Relaxed crystal structures

CsUF6 (R-3), relaxed in r2SCAN:
{"group": "R-3", "cell": {"a": 8.018, "c": 8.296}, "sites": [["Cs", "3a", 0, 0, 0], ["U", "3b", 0, 0, 0.5], ["F", "18f", 0.0463, 0.2267, 0.6505]]}

Cs2(AsF6)F (R-3), relaxed in r2SCAN:
{"group": "R-3", "cell": {"a": 4.992, "c": 27.778}, "sites": [["Cs", "6c", 0, 0, 0.2806], ["As", "3b", 0, 0, 0.5], ["F", "3a", 0, 0, 0], ["F", "18f", 0.2488, -0.0577, 0.5367]]}

CsLuF4 (Fmmm), relaxed in r2SCAN:
{"group": "Fmmm", "cell": {"a": 5.933, "b": 6.179, "c": 23.136}, "sites": [["Cs", "8i", 0, 0, 0.3109], ["Lu", "8i", 0, 0, 0.0767], ["F", "8g", 0.2083, 0, 0], ["F", "16j", 0.25, 0.25, 0.0986], ["F", "8i", 0, 0, 0.1746]]}

CsYF4 (Fmmm), relaxed in r2SCAN:
{"group": "Fmmm", "cell": {"a": 6.039, "b": 6.275, "c": 23.257}, "sites": [["Cs", "8i", 0, 0, 0.3103], ["Y", "8i", 0, 0, 0.0779], ["F", "8g", 0.2077, 0, 0], ["F", "16j", 0.25, 0.25, 0.1005], ["F", "8i", 0, 0, 0.1768]]}

CsLuF4 (Cmme), relaxed in r2SCAN:
{"group": "Cmme", "cell": {"a": 5.733, "b": 6.3, "c": 11.381}, "sites": [["Cs", "4g", 0, 0.25, 0.6238], ["Lu", "4g", 0, 0.25, 0.144], ["F", "4e", 0.25, 0.25, 0], ["F", "8l", 0.25, 0, 0.1922], ["F", "4g", 0, 0.25, 0.3424]]}

CsLuF4 (C2221), relaxed in r2SCAN:
{"group": "C222_1", "cell": {"a": 4.285, "b": 22.974, "c": 4.258}, "sites": [["Cs", "4b", 0, 0.3111, 0.25], ["Lu", "4b", 0, 0.0748, 0.25], ["F", "4a", 0.1801, 0, 0], ["F", "4b", 0, 0.5949, 0.25], ["F", "4b", 0, 0.8992, 0.25], ["F", "4b", 0, 0.1734, 0.25]]}

CsUF7 (Pmmn), relaxed in r2SCAN:
{"group": "Pmmn", "origin": 2, "cell": {"a": 5.981, "b": 8.598, "c": 7.149}, "sites": [["Cs", "2b", 0.25, 0.75, 0.3702], ["U", "2a", 0.25, 0.25, 0.2019], ["F", "4f", 0.4582, 0.25, -0.0285], ["F", "8g", 0.4718, 0.4281, 0.2588], ["F", "2a", 0.25, 0.25, 0.4941]]}
